Relaxed crystal structures

SnS2 (R-3m), relaxed in r2SCAN+rVV10:
{"group": "R-3m", "cell": {"a": 3.661, "c": 53.699}, "sites": [["Sn", "3a", 0, 0, 0], ["Sn", "6c", 0, 0, 0.4445], ["S", "6c", 0, 0, 0.1385], ["S", "6c", 0, 0, 0.2494], ["S", "6c", 0, 0, 0.3606]]}

PbS2 (Pa-3), relaxed in r2SCAN+rVV10:
{"group": "Pa-3", "cell": {"a": 6.885}, "sites": [["Pb", "4a", 0, 0, 0], ["S", "8c", 0.4128, 0.4128, 0.4128]]}

PbS2 (C2/c), relaxed in r2SCAN+rVV10:
{"group": "C2/c", "cell": {"a": 9.029, "b": 4.586, "c": 8.15, "beta": 116.53}, "sites": [["Pb", "4e", 0, 0.1689, 0.25], ["S", "8f", 0.1669, 0.3798, 0.025]]}

GeSe2 (P21/c), relaxed in r2SCAN+rVV10:
{"group": "P2_1/c", "cell": {"a": 6.345, "b": 8.472, "c": 6.279, "beta": 101.18}, "sites": [["Ge", "4e", 0.1283, 0.1364, 0.1283], ["Se", "4e", 0.247, 0.608, 0.5058], ["Se", "4e", 0.2629, 0.1279, 0.5063]]}

CSe2 (I-42d), relaxed in r2SCAN+rVV10:
{"group": "I-42d", "cell": {"a": 5.345, "c": 7.937}, "sites": [["C", "4a", 0, 0, 0], ["Se", "8d", 0.2055, 0.25, 0.125]]}
